Relaxed structures from a DFT study of SiH3(NMe2) adsorbed on bare Pt(111)

They can include metastable forms and reference structures, such as a clean host or a free molecule. Learned potentials proposed many of the starting structures, and made any amorphous part.

A slab (C2H9NPt64Si), relaxed in r2SCAN+rVV10 with the first 32 atoms held:
77
Lattice="11.1024 0 0 -5.5512 9.615 0 0 0 28" pbc="T T F"
Pt 0 1.603 5
Pt 2.776 1.603 5
Pt 5.551 1.603 5
Pt 8.327 1.603 5
Pt -1.388 4.006 5
Pt 1.388 4.006 5
Pt 4.163 4.006 5
Pt 6.939 4.006 5
Pt -2.776 6.41 5
Pt 0 6.41 5
Pt 2.776 6.41 5
Pt 5.551 6.41 5
Pt -4.163 8.814 5
Pt -1.388 8.814 5
Pt 1.388 8.814 5
Pt 4.163 8.814 5
Pt 1.388 0.801 7.266
Pt 4.163 0.801 7.266
Pt 6.939 0.801 7.266
Pt 9.715 0.801 7.266
Pt 0 3.205 7.266
Pt 2.776 3.205 7.266
Pt 5.551 3.205 7.266
Pt 8.327 3.205 7.266
Pt -1.388 5.609 7.266
Pt 1.388 5.609 7.266
Pt 4.163 5.609 7.266
Pt 6.939 5.609 7.266
Pt -2.776 8.012 7.266
Pt 0 8.012 7.266
Pt 2.776 8.012 7.266
Pt 5.551 8.012 7.266
Pt 1.384 2.385 9.489
Pt 4.167 2.381 9.502
Pt 6.935 2.381 9.502
Pt 9.718 2.385 9.489
Pt 2.774 4.792 9.495
Pt 5.551 4.797 9.501
Pt 8.329 4.792 9.495
Pt -4.164 7.212 9.505
Pt 4.164 7.212 9.505
Pt -2.755 9.585 9.541
Pt 2.755 9.585 9.541
Pt 5.551 9.591 9.536
Pt 0 4.84 9.555
Pt -1.378 7.213 9.559
Pt 1.378 7.213 9.559
Pt 0 9.581 9.589
Pt -2.817 6.333 11.749
Pt 2.817 6.333 11.749
Pt 0 1.588 11.795
Pt 2.76 1.63 11.78
Pt 5.551 1.63 11.806
Pt 8.343 1.63 11.78
Pt -1.401 3.947 11.798
Pt 1.4 3.947 11.798
Pt 4.172 3.976 11.797
Pt 6.93 3.976 11.797
Pt 5.551 6.365 11.788
Pt 0 6.264 11.916
Pt -4.202 8.799 11.862
Pt 4.202 8.799 11.862
Pt -1.44 8.831 11.966
Pt 1.439 8.832 11.965
H -2.871 8.762 12.973
H 2.87 8.761 12.972
Si 0 8.406 13.668
N 0.001 6.628 14.051
H -2.104 6.512 14.27
H 2.106 6.514 14.268
H -1.222 5.036 14.696
H 1.225 5.037 14.694
C -1.201 6.127 14.748
C 1.204 6.127 14.747
H 0 9.084 14.996
H -1.174 6.445 15.796
H 1.176 6.446 15.795

A slab (C2H9NPt64Si), relaxed in r2SCAN+rVV10 with the first 32 atoms held:
77
Lattice="11.1024 0 0 -5.5512 9.615 0 0 0 28" pbc="T T F"
Pt 0 1.603 5
Pt 2.776 1.603 5
Pt 5.551 1.603 5
Pt 8.327 1.603 5
Pt -1.388 4.006 5
Pt 1.388 4.006 5
Pt 4.163 4.006 5
Pt 6.939 4.006 5
Pt -2.776 6.41 5
Pt 0 6.41 5
Pt 2.776 6.41 5
Pt 5.551 6.41 5
Pt -4.163 8.814 5
Pt -1.388 8.814 5
Pt 1.388 8.814 5
Pt 4.163 8.814 5
Pt 1.388 0.801 7.266
Pt 4.163 0.801 7.266
Pt 6.939 0.801 7.266
Pt 9.715 0.801 7.266
Pt 0 3.205 7.266
Pt 2.776 3.205 7.266
Pt 5.551 3.205 7.266
Pt 8.327 3.205 7.266
Pt -1.388 5.609 7.266
Pt 1.388 5.609 7.266
Pt 4.163 5.609 7.266
Pt 6.939 5.609 7.266
Pt -2.776 8.012 7.266
Pt 0 8.012 7.266
Pt 2.776 8.012 7.266
Pt 5.551 8.012 7.266
Pt 11.096 0.006 9.529
Pt -1.371 2.403 9.511
Pt 1.386 2.425 9.531
Pt 4.16 2.406 9.497
Pt 6.944 2.395 9.501
Pt -2.769 4.803 9.496
Pt 5.545 4.803 9.499
Pt -1.362 7.199 9.542
Pt 4.142 7.2 9.537
Pt 6.937 7.209 9.491
Pt -2.761 9.6 9.509
Pt -0.002 9.602 9.509
Pt 2.785 9.602 9.507
Pt 0.014 4.826 9.575
Pt 2.755 4.816 9.587
Pt 1.391 7.191 9.56
Pt 2.82 1.562 11.775
Pt 5.564 1.602 11.794
Pt 8.323 1.601 11.79
Pt -1.45 3.977 11.778
Pt 4.225 3.96 11.797
Pt 6.943 3.986 11.797
Pt -2.819 6.385 11.784
Pt 5.603 6.381 11.783
Pt -4.155 8.798 11.783
Pt 1.396 8.872 11.756
Pt 0 1.558 11.863
Pt -1.413 8.832 11.872
Pt 4.199 8.831 11.861
Pt 1.424 3.918 11.966
Pt -0.096 6.418 11.976
Pt 2.883 6.405 11.97
H 0.649 2.714 12.98
H -0.701 7.713 12.987
H 3.499 7.698 12.978
Si 1.388 5.62 13.501
N 1.389 5.668 15.177
H 3.454 5.301 15.271
H -0.676 6.011 15.31
C 2.607 5.45 15.943
C 0.185 5.871 15.965
H 2.507 4.566 16.58
H -0.003 5.005 16.608
H 2.818 6.318 16.577
H 0.289 6.759 16.597

A slab (C2H9NPt64Si), relaxed in r2SCAN+rVV10 with the first 32 atoms held:
77
Lattice="11.1024 0 0 -5.5512 9.615 0 0 0 28" pbc="T T F"
Pt 0 1.6 5
Pt 2.78 1.6 5
Pt 5.55 1.6 5
Pt 8.33 1.6 5
Pt -1.39 4.01 5
Pt 1.39 4.01 5
Pt 4.16 4.01 5
Pt 6.94 4.01 5
Pt -2.78 6.41 5
Pt 0 6.41 5
Pt 2.78 6.41 5
Pt 5.55 6.41 5
Pt -4.16 8.81 5
Pt -1.39 8.81 5
Pt 1.39 8.81 5
Pt 4.16 8.81 5
Pt 1.39 0.8 7.27
Pt 4.16 0.8 7.27
Pt 6.94 0.8 7.27
Pt 9.72 0.8 7.27
Pt 0 3.2 7.27
Pt 2.78 3.2 7.27
Pt 5.55 3.2 7.27
Pt 8.33 3.2 7.27
Pt -1.39 5.61 7.27
Pt 1.39 5.61 7.27
Pt 4.16 5.61 7.27
Pt 6.94 5.61 7.27
Pt -2.78 8.01 7.27
Pt 0 8.01 7.27
Pt 2.78 8.01 7.27
Pt 5.55 8.01 7.27
Pt -1.383 2.393 9.501
Pt 1.392 2.396 9.504
Pt 4.163 2.39 9.505
Pt 6.94 2.387 9.5
Pt -2.776 4.807 9.499
Pt -0.001 4.817 9.513
Pt 2.779 4.804 9.506
Pt 5.555 4.805 9.502
Pt -4.161 7.221 9.546
Pt -1.387 7.219 9.549
Pt 1.385 7.214 9.524
Pt 4.168 7.217 9.521
Pt -0.022 9.595 9.549
Pt 2.787 9.595 9.53
Pt -5.526 9.596 9.554
Pt -2.781 9.585 9.576
Pt -0.009 1.641 11.785
Pt 2.786 1.636 11.785
Pt 5.568 1.625 11.792
Pt 8.326 1.608 11.791
Pt -1.388 3.997 11.793
Pt 1.394 3.998 11.791
Pt 4.168 3.994 11.796
Pt 6.946 3.991 11.796
Pt -2.784 6.346 11.797
Pt 0.024 6.348 11.836
Pt 5.538 6.345 11.788
Pt 2.794 6.383 11.788
Pt 1.432 8.831 11.833
Pt 4.148 8.822 11.869
Pt -4.179 8.822 12.01
Pt -1.388 8.833 11.982
H 0.079 7.98 12.732
H 5.465 8.67 12.979
Si -2.763 8.477 13.818
H 2.713 1.711 14.084
H -2.743 7.136 14.47
C 2.766 1.352 15.121
N -2.764 9.519 15.164
H 3.672 1.77 15.574
H 1.892 1.742 15.654
H -2.703 7.921 16.529
C -2.721 9.009 16.525
H -1.828 9.376 17.042
H -3.6 9.347 17.085

A slab (C2H9NPt64Si), relaxed in r2SCAN+rVV10 with the first 32 atoms held:
77
Lattice="11.1024 0 0 -5.5512 9.615 0 0 0 28" pbc="T T F"
Pt 0 1.603 5
Pt 2.776 1.603 5
Pt 5.551 1.603 5
Pt 8.327 1.603 5
Pt -1.388 4.006 5
Pt 1.388 4.006 5
Pt 4.163 4.006 5
Pt 6.939 4.006 5
Pt -2.776 6.41 5
Pt 0 6.41 5
Pt 2.776 6.41 5
Pt 5.551 6.41 5
Pt -4.163 8.814 5
Pt -1.388 8.814 5
Pt 1.388 8.814 5
Pt 4.163 8.814 5
Pt 1.388 0.801 7.266
Pt 4.163 0.801 7.266
Pt 6.939 0.801 7.266
Pt 9.715 0.801 7.266
Pt 0 3.205 7.266
Pt 2.776 3.205 7.266
Pt 5.551 3.205 7.266
Pt 8.327 3.205 7.266
Pt -1.388 5.609 7.266
Pt 1.388 5.609 7.266
Pt 4.163 5.609 7.266
Pt 6.939 5.609 7.266
Pt -2.776 8.012 7.266
Pt 0 8.012 7.266
Pt 2.776 8.012 7.266
Pt 5.551 8.012 7.266
Pt 0.009 0.002 9.52
Pt 2.78 0.017 9.54
Pt 5.556 0.011 9.519
Pt 8.329 0.012 9.512
Pt -1.377 2.399 9.529
Pt 1.403 2.399 9.534
Pt 6.935 2.4 9.536
Pt -0.008 4.801 9.501
Pt 2.79 4.803 9.532
Pt 5.553 4.794 9.547
Pt 8.323 4.802 9.512
Pt -1.385 7.216 9.493
Pt 1.403 7.204 9.51
Pt 4.168 7.203 9.519
Pt 6.931 7.218 9.518
Pt 4.16 2.41 9.556
Pt -0.022 1.612 11.84
Pt 8.354 1.557 11.845
Pt -1.349 4.036 11.842
Pt 1.346 4.042 11.777
Pt 6.961 4.033 11.832
Pt -2.762 6.431 11.79
Pt 0.004 6.411 11.798
Pt 2.74 6.444 11.85
Pt 5.594 6.442 11.839
Pt -4.156 8.77 11.843
Pt -1.353 8.764 11.787
Pt 1.404 8.79 11.804
Pt 4.156 8.816 11.786
Pt 5.632 1.532 11.875
Pt 2.756 1.595 11.922
Pt 4.155 4.045 11.913
H 8.348 3.21 12.71
H 1.343 0.751 12.766
H 4.175 5.694 12.758
Si 4.27 2.361 13.47
N 4.297 2.363 15.145
H 6.156 1.4 15.246
H 2.438 3.332 15.259
C 5.399 1.811 15.916
C 3.213 2.944 15.922
H 5.862 2.589 16.531
H 3.584 3.767 16.54
H 5.043 1.01 16.572
H 2.763 2.188 16.574

A slab (C2H9NPt64Si), relaxed in r2SCAN+rVV10 with the first 32 atoms held:
77
Lattice="11.1024 0 0 -5.5512 9.615 0 0 0 28" pbc="T T F"
Pt 0 1.603 5
Pt 2.776 1.603 5
Pt 5.551 1.603 5
Pt 8.327 1.603 5
Pt -1.388 4.006 5
Pt 1.388 4.006 5
Pt 4.163 4.006 5
Pt 6.939 4.006 5
Pt -2.776 6.41 5
Pt 0 6.41 5
Pt 2.776 6.41 5
Pt 5.551 6.41 5
Pt -4.163 8.814 5
Pt -1.388 8.814 5
Pt 1.388 8.814 5
Pt 4.163 8.814 5
Pt 1.388 0.801 7.266
Pt 4.163 0.801 7.266
Pt 6.939 0.801 7.266
Pt 9.715 0.801 7.266
Pt 0 3.205 7.266
Pt 2.776 3.205 7.266
Pt 5.551 3.205 7.266
Pt 8.327 3.205 7.266
Pt -1.388 5.609 7.266
Pt 1.388 5.609 7.266
Pt 4.163 5.609 7.266
Pt 6.939 5.609 7.266
Pt -2.776 8.012 7.266
Pt 0 8.012 7.266
Pt 2.776 8.012 7.266
Pt 5.551 8.012 7.266
Pt 0.004 0.006 9.491
Pt 2.78 0.001 9.502
Pt 8.331 0.01 9.5
Pt -1.39 2.431 9.539
Pt 1.387 2.425 9.512
Pt 4.167 2.409 9.5
Pt 6.949 2.411 9.515
Pt 2.768 4.815 9.518
Pt 5.569 4.814 9.521
Pt -4.142 7.2 9.539
Pt 1.371 7.199 9.527
Pt 4.174 7.199 9.517
Pt 0 9.61 9.497
Pt -2.763 4.819 9.564
Pt -0.016 4.813 9.565
Pt -1.393 7.193 9.571
Pt 8.33 1.542 11.841
Pt 0.028 1.583 11.792
Pt 2.785 1.612 11.797
Pt 5.534 1.598 11.791
Pt 1.427 3.96 11.844
Pt 4.174 3.995 11.784
Pt 6.884 3.978 11.817
Pt 2.832 6.445 11.826
Pt 1.398 8.849 11.784
Pt 4.171 8.828 11.785
Pt -4.169 8.879 11.786
Pt -1.374 8.879 11.799
Pt 5.525 6.434 11.863
Pt 0.046 6.494 11.941
Pt -1.35 3.925 11.953
Pt -2.825 6.517 11.971
H 8.256 3.109 12.735
H 1.522 5.598 12.723
H 6.852 6.391 12.98
Si -1.387 5.602 13.488
H -0.793 3.547 15.24
N -1.405 5.552 15.162
H -2.002 7.559 15.308
C -1.04 4.364 15.919
C -1.749 6.72 15.959
H -1.874 4.048 16.554
H -0.173 4.566 16.555
H -2.612 6.505 16.597
H -0.907 7.013 16.593

A slab (C2H9NPt64Si), relaxed in rev-vdW-DF2 with the first 32 atoms held:
77
Lattice="11.1835 0 0 -5.5917 9.6852 0 0 0 28.2044" pbc="T T F"
Pt 0 1.615 5.037
Pt 2.796 1.615 5.037
Pt 5.591 1.615 5.037
Pt 8.388 1.615 5.037
Pt -1.398 4.035 5.037
Pt 1.398 4.035 5.037
Pt 4.193 4.035 5.037
Pt 6.99 4.035 5.037
Pt -2.796 6.457 5.037
Pt 0 6.457 5.037
Pt 2.796 6.457 5.037
Pt 5.592 6.457 5.037
Pt -4.193 8.878 5.037
Pt -1.398 8.878 5.037
Pt 1.398 8.878 5.037
Pt 4.193 8.878 5.037
Pt 1.398 0.807 7.319
Pt 4.193 0.807 7.319
Pt 6.99 0.807 7.319
Pt 9.786 0.807 7.319
Pt 0 3.228 7.319
Pt 2.796 3.228 7.319
Pt 5.592 3.228 7.319
Pt 8.388 3.228 7.319
Pt -1.398 5.65 7.319
Pt 1.398 5.65 7.319
Pt 4.193 5.65 7.319
Pt 6.99 5.65 7.319
Pt -2.796 8.07 7.319
Pt 0 8.07 7.319
Pt 2.796 8.07 7.319
Pt 5.592 8.07 7.319
Pt 0.009 0.003 9.589
Pt 2.8 0.014 9.605
Pt 5.595 0.009 9.585
Pt 8.389 0.011 9.581
Pt -1.389 2.418 9.597
Pt 1.411 2.418 9.6
Pt 4.191 2.428 9.623
Pt 6.985 2.418 9.604
Pt -0.009 4.837 9.571
Pt 2.808 4.84 9.599
Pt 5.592 4.831 9.614
Pt 8.383 4.837 9.582
Pt -1.396 7.267 9.565
Pt 1.411 7.257 9.579
Pt 4.197 7.256 9.589
Pt 6.982 7.27 9.586
Pt -0.024 1.625 11.921
Pt 8.415 1.569 11.926
Pt -1.362 4.065 11.923
Pt 1.355 4.072 11.861
Pt 7.006 4.062 11.914
Pt -2.784 6.478 11.874
Pt 0.001 6.458 11.883
Pt 2.757 6.494 11.932
Pt 5.635 6.492 11.923
Pt -4.188 8.834 11.925
Pt -1.366 8.83 11.871
Pt 1.413 8.854 11.888
Pt 4.186 8.881 11.869
Pt 5.673 1.539 11.952
Pt 2.775 1.605 11.989
Pt 4.182 4.083 11.989
H 8.405 3.234 12.801
H 1.353 0.76 12.854
H 4.205 5.739 12.851
Si 4.301 2.391 13.552
N 4.312 2.395 15.24
H 2.702 3.757 15.33
H 5.912 1.029 15.355
C 5.244 1.592 16.022
C 3.363 3.195 16.006
H 2.738 2.548 16.645
H 3.896 3.916 16.649
H 4.698 0.875 16.658
H 5.86 2.239 16.67

A slab (C2H9NPt64Si), relaxed in vdW-DF2 with the first 32 atoms held:
77
Lattice="11.6431 0 0 -5.8215 10.0832 0 0 0 29.3636" pbc="T T F"
Pt 0 1.681 5.243
Pt 2.911 1.681 5.243
Pt 5.821 1.681 5.243
Pt 8.732 1.681 5.243
Pt -1.456 4.201 5.243
Pt 1.456 4.201 5.243
Pt 4.366 4.201 5.243
Pt 7.277 4.201 5.243
Pt -2.911 6.722 5.243
Pt 0 6.722 5.243
Pt 2.911 6.722 5.243
Pt 5.821 6.722 5.243
Pt -4.366 9.243 5.243
Pt -1.456 9.243 5.243
Pt 1.456 9.243 5.243
Pt 4.366 9.243 5.243
Pt 1.456 0.84 7.62
Pt 4.366 0.84 7.62
Pt 7.277 0.84 7.62
Pt 10.188 0.84 7.62
Pt 0 3.361 7.62
Pt 2.911 3.361 7.62
Pt 5.821 3.361 7.62
Pt 8.732 3.361 7.62
Pt -1.456 5.882 7.62
Pt 1.456 5.882 7.62
Pt 4.366 5.882 7.62
Pt 7.277 5.882 7.62
Pt -2.911 8.402 7.62
Pt 0 8.402 7.62
Pt 2.911 8.402 7.62
Pt 5.821 8.402 7.62
Pt -1.449 7.566 9.948
Pt 0.017 0.002 9.982
Pt 2.922 0.022 10.007
Pt 5.829 0.017 9.982
Pt 8.736 0.012 9.969
Pt -1.443 2.513 9.993
Pt 1.48 2.515 9.998
Pt 4.368 2.527 10.026
Pt 7.268 2.515 10.006
Pt -0.005 5.031 9.955
Pt 2.937 5.031 10
Pt 5.82 5.02 10.02
Pt 8.728 5.031 9.971
Pt 4.376 7.546 9.983
Pt 1.478 7.552 9.97
Pt 7.268 7.568 9.978
Pt 8.772 1.611 12.437
Pt -0.024 1.695 12.425
Pt -1.394 4.238 12.43
Pt 1.409 4.247 12.351
Pt 7.306 4.238 12.407
Pt -2.886 6.748 12.369
Pt 0.013 6.717 12.381
Pt 2.867 6.76 12.446
Pt 5.89 6.758 12.436
Pt -4.342 9.181 12.432
Pt -1.399 9.171 12.358
Pt 1.484 9.206 12.392
Pt 4.362 9.241 12.355
Pt 5.933 1.575 12.501
Pt 2.901 1.678 12.523
Pt 4.359 4.238 12.543
H 8.756 3.369 13.2
H 1.388 0.766 13.273
H 4.394 6.009 13.278
Si 4.491 2.464 14.069
N 4.499 2.429 15.77
H 6.231 1.216 15.891
H 2.758 3.629 15.924
C 5.51 1.691 16.556
C 3.463 3.112 16.575
H 5.028 0.916 17.162
H 2.911 2.384 17.179
H 6.045 2.376 17.223
H 3.925 3.847 17.242
